Relaxed point defects in Ta2O5 (Pbam)

Each is one defect in a periodic cell, named by the atoms that it adds and removes. Nearby atoms may have rearranged, and its site needn't be the most stable one. Unless it was free, the lattice is the bulk crystal's, which may come from another functional.

One O vacancy (O39Ta16, charge +1, atomic moments summing to 0.6 μB), loosely relaxed in r2SCAN:
55
Lattice="6.2105 -7.3277 0 6.2105 7.3277 0 6.2105 0 7.5765" pbc="T T T"
O 6.734 -4.739 0.004
Ta 4.721 -4.459 0.005
Ta 7.724 -2.973 0.002
O 5.658 -2.558 0.01
O 8.405 -1.066 0.004
Ta 4.523 -0.981 0
Ta 10.854 -0.773 0.002
O 0.162 -0.1 0.001
Ta 7.863 0.78 0
Ta 1.859 1.099 0
O 9.965 1.067 0.002
Ta 5.061 2.655 0.004
O 7.097 2.767 0.007
O 2.988 3.079 0.004
O 10.499 -1.165 1.824
O 8.226 -6.145 1.91
O 7.541 -2.688 1.896
O 4.421 -1.01 1.923
O 8 1.067 1.884
O 4.901 2.397 1.889
O 11.135 2.584 1.879
O 7.407 4.936 1.885
Ta 10.706 -0.886 3.74
O 12.436 -0.038 3.662
O 10.009 1.005 3.692
O 9.287 3.632 3.728
Ta 11.015 -4.571 3.797
Ta 7.607 -2.813 3.8
O 11.723 -2.655 3.77
O 5.51 -2.644 3.797
O 8.635 -1.048 3.769
Ta 4.505 -0.88 3.838
Ta 7.923 0.865 3.797
Ta 14.126 0.859 3.781
O 6.87 2.618 3.76
O 13.076 2.609 3.82
Ta 10.998 2.776 3.787
Ta 7.591 4.536 3.778
O 8.645 6.274 3.818
O 9.995 -6.316 3.885
O 9.304 -3.687 3.853
O 6.216 -0.003 3.923
O 11.139 -4.749 5.703
O 13.742 -2.685 5.688
O 7.401 -2.397 5.689
O 10.635 -1.036 5.653
O 14.207 1.074 5.696
O 8.235 1.192 5.67
O 11.11 2.416 5.689
O 10.502 6.171 5.756
O 9.416 -3.286 7.574
O 8.76 -0.816 7.574
O 12.055 0.489 7.571
O 11.643 4.596 7.575
Ta 13.794 4.733 7.574

One O vacancy (O39Ta16), loosely relaxed in r2SCAN:
55
Lattice="6.2105 -7.3277 0 6.2105 7.3277 0 6.2105 0 7.5765" pbc="T T T"
O 6.75 -4.749 0.002
Ta 4.727 -4.414 0.004
Ta 7.686 -2.99 0.001
O 5.663 -2.548 0.01
O 8.424 -1.068 0.004
O 2.5 -0.826 0.001
Ta 10.886 -0.844 0.001
O 0.166 -0.159 0.001
Ta 1.965 1.101 0
O 9.997 1.055 0.002
Ta 4.975 2.411 0.004
O 7.06 2.727 0.009
O 2.987 3.039 0.006
O 5.403 4.563 0.001
O 8.169 -6.147 1.924
O 7.569 -2.683 1.896
O 4.39 -1.063 1.916
O 10.511 -1.14 1.855
O 8.031 1.102 1.886
O 4.93 2.433 1.915
O 11.136 2.588 1.878
O 7.423 4.93 1.891
O 12.423 -0.008 3.72
O 10.007 1.025 3.721
O 9.304 3.662 3.721
Ta 11.024 -4.541 3.807
Ta 7.612 -2.794 3.801
O 5.526 -2.624 3.79
O 11.74 -2.632 3.777
O 8.625 -1.027 3.767
Ta 4.496 -0.861 3.822
Ta 10.699 -0.865 3.754
Ta 7.915 0.879 3.789
Ta 14.122 0.873 3.789
O 6.88 2.637 3.768
O 13.087 2.633 3.816
Ta 11.014 2.798 3.777
Ta 7.602 4.546 3.776
O 8.632 6.297 3.819
O 9.995 -6.297 3.859
O 9.317 -3.656 3.859
O 6.207 0.015 3.868
O 11.139 -4.745 5.703
O 13.77 -2.68 5.687
O 7.418 -2.399 5.685
O 10.599 -1.093 5.66
O 14.238 1.113 5.694
O 8.182 1.186 5.656
O 11.133 2.451 5.666
O 10.513 6.193 5.723
O 9.366 -3.341 7.574
Ta 10.663 -0.891 7.573
O 12.112 0.471 7.569
Ta 14.163 0.8 7.576
Ta 13.687 4.668 7.574
